Relaxed structures: amorphous Al57Ba22Ti21 oxide

A learned potential made each cell by melting and quenching, and DFT then relaxed it at 0 K.

A cell of the glass, with its volume free (Al22Ba9O58Ti8), relaxed in r2SCAN+rVV10:
97
Lattice="11.2422 0 0 0 11.2422 0 0 0 11.2422" pbc="T T T"
O 2.609 8.473 0.247
Al 8.168 1.862 0.491
O 3.911 1.47 0.604
Ba 4.834 6.865 0.645
O 7.196 8.31 0.583
O 5.671 10.613 0.595
Ba 1.451 1.418 0.842
O 8.752 5.951 0.945
O 0.562 10.307 0.87
O 2.297 5.47 0.999
O 10.076 8.238 0.973
O 8.341 0.351 1.288
O 6.385 4.904 1.265
Al 8.505 7.609 1.468
Al 4.548 0.199 1.596
O 8.493 3.208 1.595
O 0.251 3.371 1.977
Al 2.67 8.759 1.977
Al 10.973 9.334 2.043
O 3.165 10.425 2.198
Ti 1.61 4.587 2.32
Ti 7.908 5.058 2.485
Al 9.905 3.157 2.646
O 1.108 8.415 2.782
Al 8.816 0.102 2.925
O 3.852 7.833 2.893
O 2.872 3.561 3.113
O 8.2 7.201 3.12
O 9.873 9.998 3.175
O 4.73 0.768 3.252
O 9.648 1.621 3.544
O 9.465 4.598 3.493
O 6.765 4.943 3.88
O 1.398 5.579 3.901
Al 3.482 10.966 3.905
O 7.46 0.052 4.091
Al 1.048 7.312 4.153
O 1.896 0.378 4.336
Ba 5.99 2.509 4.395
Al 4.143 8.107 4.626
Al 8.893 7.578 4.696
O 10.677 7.485 4.798
Ti 2.924 4.246 4.86
O 4.01 9.803 5.066
O 4.508 4.822 5.166
Al 9.656 1.796 5.328
O 2.432 7.647 5.289
Al 6.435 5.852 5.359
O 5.457 7.323 5.46
O 0.063 2.354 5.624
Ti 1.652 1.453 5.715
O 3.138 2.536 5.702
O 8.442 3.022 5.719
O 8.186 6.366 5.747
Ti 7.727 10.624 5.727
O 8.455 8.961 5.781
Ba 10.557 4.995 5.948
O 9.226 0.317 6.156
O 2.047 4.84 6.468
Ba 10.967 9.441 6.818
Ti 2.279 6.613 6.909
O 6.362 10.958 6.941
O 6.535 4.94 6.953
O 1.666 0.368 7.182
Ti 7.838 3.643 7.338
O 0.666 6.987 7.447
O 6.654 2.389 7.686
Ba 4.288 3.903 7.859
Ba 3.915 9.971 7.994
O 9.494 3.537 8.123
Ba 7.261 7.344 8.063
Al 6.36 0.808 8.329
O 3.375 6.703 8.297
O 10.586 0.027 8.662
Al 0.958 0.686 8.791
O 4.792 1.108 9.057
O 0.775 2.32 9.387
O 7.457 0.247 9.527
O 5.901 9.055 9.503
Al 10.403 3.011 9.564
Al 9.209 0.136 9.69
O 9.368 6.984 9.668
O 7.499 4.854 9.83
O 0.359 8.635 9.803
O 2.013 10.93 9.79
Ba 1.199 6.174 10.049
O 8.902 9.717 10.198
O 4.766 3.807 10.307
Al 10.003 8.416 10.427
O 9.456 1.758 10.475
O 10.451 4.497 10.45
Al 9.014 5.479 10.511
Al 4.907 2.022 10.568
Al 1.447 9.598 10.76
Ti 6.88 9.824 10.768
Al 6.39 4.096 10.966
O 6.602 2.326 11.123

A cell of the glass, with its volume free (Al22Ba8O57Ti8), relaxed in r2SCAN+rVV10:
95
Lattice="10.8774 0 0 0 10.8774 0 0 0 10.8774" pbc="T T T"
O 4.149 5.749 0.305
Al 7.045 8.824 0.276
Al 3.8 7.589 0.418
Ti 0.071 0.849 0.542
Ba 8.65 3.856 0.451
O 5.64 7.814 0.503
O 6.87 10.471 0.655
Al 9.924 8.212 0.953
O 6.092 2.143 1.062
O 10.72 9.827 1.14
Al 5.462 0.479 1.175
O 6.923 5.552 1.301
O 1.319 1.833 1.533
O 8.217 8.124 1.521
O 2.546 8.099 1.593
O 9.682 1.655 1.873
O 0.021 4.293 2.104
O 0 7.523 2.249
Al 1.2 9.111 2.326
Al 7.429 6.743 2.45
Ba 5.292 4.059 2.719
O 5.126 10.617 2.765
Al 2.271 1.362 2.938
Ti 10.754 2.767 2.923
Ba 1.89 5.853 2.9
O 2.313 10.456 2.938
Ba 8.184 10.775 3.016
O 3.832 1.967 3.292
O 8.809 6.18 3.466
O 6.005 6.856 3.463
Al 3.82 9.771 3.601
Al 10.022 7.628 3.838
O 6.714 1.68 3.883
O 0.18 9.253 3.887
O 1.259 2.267 4.062
O 3.594 8.117 4.074
Al 5.061 1.156 4.268
O 9.609 3.353 4.367
O 8.615 8.545 4.48
Al 8.657 4.833 4.607
O 7.003 4.323 4.776
Ti 4.881 7.126 4.819
O 0.219 6.799 4.954
O 9.816 0.813 5.067
O 4.411 10.554 5.155
Al 6.789 2.642 5.349
O 4.079 5.515 5.272
Ti 10.79 10.233 5.48
O 5.131 2.254 5.744
Al 9.65 2.37 5.907
O 5.931 8.159 5.926
O 9.314 5.081 6.23
Ti 8.08 8.778 6.175
O 1.391 10.645 6.241
O 7.12 10.357 6.333
Al 5.451 9.811 6.367
Ba 2.573 2.263 6.484
O 1.56 5.002 6.548
Ti 10.875 5.909 6.494
O 8.017 2.446 6.564
Al 3.16 5.714 6.801
O 9.709 9.465 6.861
O 3.413 7.406 7.134
O 10.709 2.416 7.289
O 8.084 7.324 7.276
Ba 6.691 4.966 7.537
O 3.742 4.681 8.127
O 10.747 6.898 8.069
O 5.041 9.635 8.088
Ba 8.25 0.581 8.47
O 3.228 0.83 8.488
Al 4.447 7.914 8.474
Ba 1.467 9.371 8.499
Al 0.071 2.941 8.934
O 5.563 6.723 8.97
Ti 8.793 7.415 8.984
Al 4.707 0.194 9.113
O 5.952 1.443 9.116
O 10.244 4.488 9.348
O 1.77 3 9.381
Al 0.216 5.975 9.585
O 8.145 8.94 9.743
Ti 3.141 4.541 9.826
O 7.897 6.198 9.808
O 3.377 8.325 9.784
O 10.078 1.796 10.049
O 6.204 4.217 9.978
Al 2.724 1.549 10.054
O 1.801 5.695 10.129
O 1.415 0.356 10.341
Al 5.567 2.659 10.347
O 10.286 7.315 10.413
O 3.82 2.934 10.626
Al 6.018 5.967 10.582
O 4.177 0.35 10.829

A cell of the glass, with its volume free (Al22Ba9O58Ti8), relaxed in r2SCAN+rVV10:
97
Lattice="11.0498 0 0 0 11.0498 0 0 0 11.0498" pbc="T T T"
O 0.951 10.125 0.019
Ti 4.896 5.518 0.154
O 6.534 6.681 0.319
O 3.574 0.215 0.385
Ba 9.509 10.23 0.716
O 5.186 2.161 0.846
O 7.881 3.42 1.024
O 1.596 5.307 0.976
Ti 7.079 1.881 1.09
O 9.084 5.873 1.107
Al 2.31 10.215 1.067
Al 0.64 2.634 1.217
O 2.785 8.62 1.618
O 10.894 1.217 1.796
Al 3.68 1.41 1.849
O 10.701 3.92 1.839
O 2.366 2.814 1.933
O 4.403 5.118 1.894
Al 6.718 7.428 1.95
O 8.145 8.452 1.953
Al 8.961 4.366 2.084
O 10.937 7.394 2.148
Al 2.779 4.566 2.156
Al 0.34 5.574 2.312
O 5.371 8.414 2.421
O 2.299 0.232 2.474
O 7.938 1.016 2.5
Al 9.086 7.06 2.677
O 7.434 6.268 3.056
Ti 3.69 8.32 3.21
Ti 0.694 0.607 3.303
O 4.548 1.53 3.397
O 9.95 5.563 3.439
O 1.76 5.281 3.47
O 10.92 10.111 3.516
O 8.542 3.52 3.644
Al 0.123 8.387 3.597
Al 8.886 1.794 3.844
O 3.96 6.746 4.18
O 1.682 7.993 4.185
O 9.578 8.013 4.301
Ba 6.527 10.12 4.258
O 10.653 1.849 4.393
O 3.905 9.712 4.374
Ba 6.075 5.142 4.729
Al 2.307 6.452 4.734
O 1.833 0.863 4.879
Al 4.312 2.046 5.022
Ti 9.69 4.554 5.017
O 8.231 0.887 5.23
O 3.051 3.25 5.435
Al 2.992 10.713 5.479
Ti 1.263 2.613 5.591
O 0.302 4.23 5.689
Al 8.779 7.573 5.81
O 7.031 7.831 5.771
O 5.816 2.467 5.861
O 9.026 5.863 5.992
O 8.702 3.428 6.168
O 4.121 0.74 6.299
O 2.298 6.635 6.492
Ba 10.395 10.768 6.516
O 2.013 9.83 6.611
Ti 7.746 2.061 6.671
O 0.999 2.081 7.219
O 9.466 8.433 7.155
Al 6.167 7.497 7.273
Ti 2.799 8.293 7.286
O 4.593 8.294 7.268
Al 5.312 1.59 7.488
O 5.951 5.726 7.469
O 6.607 0.421 7.767
Ba 3.393 4.737 7.814
O 8.997 1.543 7.965
O 6.691 2.962 8.057
Ba 10.268 3.929 8.384
Al 6.765 4.624 8.611
O 6.976 8.159 8.665
Al 8.68 8.559 8.728
O 4.266 1.969 8.853
Al 7.916 0.541 8.963
O 2.537 8.71 8.969
O 8.96 10.229 9.144
Ba 2.004 0.514 9.17
O 1.283 5.243 9.151
O 8.205 5.241 9.34
O 5.732 4.277 10.016
O 9.292 7.699 10.126
Ba 4.958 8.96 10.157
Al 4.716 2.821 10.308
O 3.921 6.635 10.353
Al 1.742 4.339 10.519
O 7.498 0.95 10.635
O 0.861 2.808 10.551
O 3.427 3.958 10.632
Ba 0.939 7.526 10.574
Al 8.269 6.374 10.673

A cell of the glass, with its volume free (Al22Ba8O59Ti9), relaxed in r2SCAN+rVV10:
98
Lattice="10.8404 0 0 0 10.8404 0 0 0 10.8404" pbc="T T T"
O 4.276 4.466 0.017
Ba 9.59 4.988 0.135
O 3.463 9.851 0.133
O 9.773 2.185 0.342
O 0.329 8.34 0.312
O 0.872 0.541 0.434
O 1.538 5.592 0.52
Al 1.674 7.372 0.652
O 6.206 2.524 0.811
Al 7.222 7.451 0.847
O 3.439 1.735 0.875
Al 5.404 5.562 0.881
O 6.107 8.951 0.937
Al 2.534 0.232 0.955
Al 4.567 3.015 1.06
Ti 9.609 0.48 1.192
O 7.032 5.735 1.447
Al 9.714 8.221 1.435
O 4.421 6.777 1.594
O 7.597 0.4 1.899
Ba 1.454 3.087 1.912
Al 6.802 1.925 2.333
O 2.267 7.824 2.291
O 8.014 8.185 2.3
O 10.108 9.816 2.276
O 10.354 6.842 2.392
O 4.57 4.071 2.556
Al 7.064 9.643 2.623
O 2.458 10.654 2.687
Al 3.33 6.443 2.895
O 10.307 4.245 3.018
O 10.105 1.34 3.16
O 5.351 1.599 3.342
O 7.811 2.907 3.342
O 2.059 5.281 3.276
Ti 0.343 5.861 3.617
Ti 1.814 9.112 3.568
O 5.503 9.751 3.567
Al 9.501 2.88 3.741
Ti 4.04 0.352 4.029
Ba 7.061 5.453 4.01
Al 9.852 10.619 3.972
O 3 2.085 4.197
Al 4.4 3.263 4.153
O 8.153 10.021 4.163
O 4.362 6.798 4.298
O 1.156 7.39 4.627
O 0.347 9.677 4.623
O 3.201 9.315 4.677
Ti 5.042 8.376 4.85
O 6.8 7.893 5.144
O 5.73 3.474 5.322
O 10.448 5.523 5.348
O 9.751 2.877 5.486
Ba 7.017 1.296 5.59
O 3.414 4.06 5.598
O 4.484 0.46 5.699
Al 8.018 9.096 5.651
Al 0.234 8.34 5.796
O 9.556 0.2 5.915
Al 2.388 2.593 5.888
O 1.331 1.162 6.075
O 9.325 7.985 6.207
O 8.076 4.982 6.513
Ba 2.812 6.448 6.611
Ti 10.193 4.407 6.703
O 4.693 8.396 6.683
Ti 10.514 1.447 6.757
Al 4.811 3.601 6.897
O 1.014 3.521 6.964
Al 8.628 6.57 7.124
O 7.238 9.827 7.06
O 1.146 8.543 7.227
O 3.368 2.514 7.536
Ba 2.882 10.365 7.61
O 5.296 5.116 7.689
Al 6.112 8.657 7.692
O 6.216 2.558 7.786
O 9.21 2.901 7.907
Ti 7.598 3.728 7.882
O 9.969 5.806 7.988
O 7.192 7.229 7.972
Al 2.091 3.428 8.419
O 0.005 0.768 8.476
O 2.597 5.037 8.661
Al 6.275 5.941 8.844
Ba 10.078 8.922 8.981
O 5.298 9.186 9.153
O 7.471 4.743 9.351
O 1.276 2.926 9.833
Ba 6.641 0.548 10.013
Al 0.181 1.61 10.015
Al 2.91 5.502 10.263
O 5.801 6.743 10.319
O 3.052 7.313 10.264
O 8.985 10.511 10.623
Ti 4.588 8.471 10.741
O 8.742 7.511 10.833

A cell of the glass, with its volume free (Al24Ba9O61Ti8), relaxed in r2SCAN+rVV10:
102
Lattice="11.1288 0 0 0 11.1288 0 0 0 11.1288" pbc="T T T"
O 3.339 5.568 0.027
O 0.847 3.878 0.177
O 0.536 6.186 0.847
O 8.438 8.342 0.965
O 1.287 0.91 1.059
O 7.631 1.602 1.198
Al 10.575 4.682 1.21
Ti 10.163 7.42 1.162
Ba 3.149 7.969 1.391
O 9.593 0.116 1.537
Ba 7.223 4.192 1.452
Ti 0.137 10.684 1.496
O 0.331 8.81 1.586
O 9.324 5.891 1.763
O 4.436 10.317 1.837
Ba 2.25 2.984 2.324
Al 8.045 0.636 2.678
O 10.582 3.702 2.661
Al 8.088 8.581 2.697
O 4.762 3.674 3.007
O 4.593 6.583 3.132
O 9.725 8.019 3.2
O 6.077 1.04 3.31
O 7.75 10.146 3.273
O 0.671 10.529 3.373
O 1.41 7.401 3.474
Ti 4.667 10.889 3.459
O 3.115 0.728 3.707
O 7.204 7.465 3.721
Ti 0.237 8.684 3.676
O 8.965 1.497 3.944
Al 4.228 5.081 3.927
Al 5.718 2.599 3.995
Al 10.381 2.576 3.968
Al 5.547 7.547 4.199
O 5.023 9.215 4.28
O 0.85 2.053 4.366
O 7.21 3.427 4.384
O 2.553 5.092 4.363
Al 1.569 0.49 4.515
Ba 9.037 5.627 4.476
Al 1.965 6.651 5.064
O 2.559 8.47 5.416
Al 8.252 2.45 5.483
O 9.825 3.28 5.512
O 5.139 5.129 5.457
O 5.066 2.469 5.627
O 10.936 8.907 5.557
O 0.31 6.239 5.674
O 4.423 10.985 5.771
O 5.226 7.485 5.968
Ba 7.78 9.401 6.081
O 1.254 11.025 6.129
Ti 4.294 9.238 6.231
Al 5.722 3.849 6.499
Al 1.455 9.333 6.502
O 8.065 1.031 6.617
Al 10.604 7.459 6.587
Al 4.434 1.276 6.748
Ba 1.202 3.93 6.66
O 2.724 6.324 6.769
O 8.954 7.057 6.776
Al 4.481 6.152 6.917
O 7.312 3.388 7.068
O 2.998 2.034 7.332
Ba 10.415 0.794 7.618
O 5.573 9.355 7.573
O 2.895 9.444 7.679
O 0.676 8.106 7.785
O 4.95 4.667 7.877
Al 7.176 1.805 7.995
O 5.517 1.289 8.118
O 10.26 3.639 8.376
Al 2.304 7.092 8.413
O 4.289 6.983 8.633
O 9.675 9.495 8.743
Ba 8.25 5.362 8.784
Al 2.942 1.977 9.042
Al 5.454 8.339 9.01
O 1.575 5.626 9.079
O 1.209 2.166 9.327
O 7.123 7.932 9.418
Al 3.021 9.717 9.43
Al 0.128 8.779 9.502
O 7.888 1.842 9.553
O 2.784 0.315 9.8
Ti 4.477 4.805 9.829
O 1.962 8.306 9.832
O 3.926 3.037 10.032
Ti 10.681 3.17 9.994
Ti 8.484 8.922 10.136
O 4.548 9.292 10.159
Al 1.04 0.776 10.449
O 10.306 1.375 10.398
O 10.134 7.698 10.399
O 6.074 4.932 10.452
O 0.428 10.258 10.497
O 7.872 10.531 10.576
Al 1.628 5.397 10.79
Ba 5.453 0.572 10.911
Al 8.634 0.994 10.964
O 9.456 4.12 11.012

A cell of the glass, with its volume free (Al22Ba9O58Ti8), relaxed in r2SCAN+rVV10:
97
Lattice="11.1199 0 0 0 11.1199 0 0 0 11.1199" pbc="T T T"
Al 5.719 6.878 0.006
O 7.151 7.877 0.072
O 5.989 2.796 0.32
Ba 9.749 7.581 0.267
O 2.945 3.251 0.435
O 4.057 7.474 0.398
Al 0.314 0.133 0.562
O 9.792 0.708 0.754
O 9.607 4.986 0.761
O 1.347 5.733 0.794
O 5.915 10.315 0.751
Al 6.214 0.93 0.911
Al 4.492 3.013 1.226
O 5.821 5.569 1.161
O 4.356 1.218 1.336
Al 7.04 9.12 1.327
O 8.689 9.645 1.729
O 1.48 0.467 1.813
Ba 3.741 9.419 2.113
O 7.416 1.253 2.161
Ba 7.751 3.892 2.238
O 1.368 8.178 2.231
Al 8.815 0.207 2.341
Ti 1.594 6.46 2.419
Al 4.901 5.449 2.611
O 6.214 8.471 2.717
O 4.771 3.701 2.791
O 3.355 6.15 3.069
O 8.509 6.766 3.2
Al 0.965 1.119 3.343
O 10.318 0.857 3.36
O 0.179 6.151 3.539
O 1.483 2.74 3.818
Al 6.987 7.395 3.801
Ba 10.679 8.841 3.879
O 5.734 6.11 4.069
Al 9.683 5.905 4.159
O 8.391 10.766 4.157
O 9.228 4.256 4.301
Ba 4.16 1.519 4.463
O 1.56 0.005 4.568
Al 9.618 0.609 4.973
Ti 3.982 6.434 5.042
O 3.84 8.178 4.974
O 5.509 10.449 4.96
Ti 1.609 3.811 5.308
O 7.493 8.357 5.292
Al 7.176 10.144 5.252
O 2.403 5.474 5.463
O 6.23 2.336 5.7
O 9.66 6.619 5.786
O 9.229 1.997 5.895
Al 9.515 3.72 5.897
O 1.185 8.569 5.894
Al 4.502 9.454 5.986
Ti 1.501 10.229 6.248
O 10.519 10.797 6.162
O 2.617 2.819 6.353
O 0.081 3.985 6.356
Al 8.476 7.61 6.605
O 3.298 10.532 6.603
O 4.724 6.112 6.682
O 7.777 11.032 6.736
Ti 7.429 1.98 6.839
O 8.278 3.887 7.14
O 5.444 8.806 7.308
Ba 0.675 6.582 7.448
Al 9.364 10.439 7.519
O 7.348 6.62 7.556
Al 5.662 7.148 7.736
O 9.268 8.724 7.657
Ba 0.679 1.911 8.108
Ba 4.424 3.833 8.082
O 1.126 10.434 8.145
Al 7.958 5.149 8.334
O 6.472 2.084 8.38
O 9.583 0.371 8.877
O 9.516 5.589 9.093
Ba 5.406 10.65 9.132
O 2.194 8.038 9.268
O 6.82 4.49 9.446
O 5.109 6.854 9.371
O 3.64 1.658 9.453
O 2.804 5.355 9.579
Ti 1.682 9.732 9.718
Al 6.983 2.789 9.959
O 0.538 3.808 10.012
Al 3.383 6.96 9.988
O 8.84 2.784 10.15
Ti 9.937 4.288 10.345
O 1.138 1.036 10.419
Al 8.953 0.994 10.351
O 7.227 0.91 10.494
O 3.143 10.418 10.617
Al 1.933 4.499 10.833
O 0.326 9.64 10.945
Ti 2.903 1.209 10.952
